Relaxed structures from a DFT study of one Au atom on free-standing graphene with a single C vacancy, at 4% biaxial tension

They can include metastable forms and reference structures, such as a clean host or a free molecule. Learned potentials proposed many of the starting structures, and made any amorphous part.

A slab (AuC71, net moment 1 μB), relaxed in r2SCAN+rVV10:
72
Lattice="15.3176 0 0 -7.6588 13.2655 0 0 0 14" pbc="T T F"
C 2.557 5.916 6.348
C 1.274 6.648 6.348
C 3.828 6.633 6.348
C 1.267 8.111 6.347
C 3.813 8.091 6.348
C 2.538 8.837 6.348
C 2.614 0.003 6.45
C 5.13 0.005 6.365
C 7.656 0.001 6.356
C 2.58 1.503 6.427
C 5.121 1.479 6.369
C 7.661 1.474 6.359
C 10.203 1.471 6.375
C 12.753 1.48 6.447
C 3.841 2.222 6.382
C 6.388 2.215 6.362
C 8.935 2.211 6.365
C 11.49 2.209 6.395
C 1.312 2.307 6.45
C -1.29 3.743 6.385
C 3.841 3.703 6.363
C 6.388 3.687 6.361
C 8.935 3.684 6.364
C 11.485 3.693 6.375
C 1.302 3.758 6.371
C 5.112 4.426 6.357
C 7.661 4.419 6.361
C 10.211 4.42 6.365
C -2.567 4.45 6.365
C 0.002 4.465 6.37
C 2.572 4.461 6.354
C -2.559 5.912 6.355
C -0.003 5.923 6.353
C 5.106 5.895 6.353
C 7.659 5.889 6.361
C 10.212 5.893 6.36
C -1.282 6.648 6.352
C 6.381 6.624 6.357
C 8.934 6.624 6.362
C 11.485 6.634 6.356
C -3.825 8.099 6.357
C -1.28 8.113 6.352
C 6.372 8.086 6.363
C 8.937 8.09 6.369
C -2.553 8.842 6.355
C -0.007 8.847 6.35
C 5.081 8.806 6.354
C 7.654 8.826 6.382
C 10.219 8.819 6.365
C -5.08 10.279 6.386
C -2.546 10.312 6.36
C -0.008 10.316 6.352
C 2.528 10.305 6.353
C 5.055 10.258 6.371
C 7.647 10.278 6.427
C -3.812 11.044 6.378
C 3.792 11.03 6.37
C -1.276 11.054 6.355
C 1.26 11.05 6.352
C -3.784 12.524 6.386
C -1.268 12.528 6.357
C 1.258 12.524 6.354
C 3.772 12.51 6.385
C 2.521 13.262 6.365
C -1.288 2.283 6.466
C 6.316 10.975 6.45
C 8.963 10.999 6.45
C 5.037 13.238 6.466
C 0.028 1.736 6.595
C -6.189 12.416 6.568
C 6.169 12.372 6.596
Au -7.634 13.251 7.653
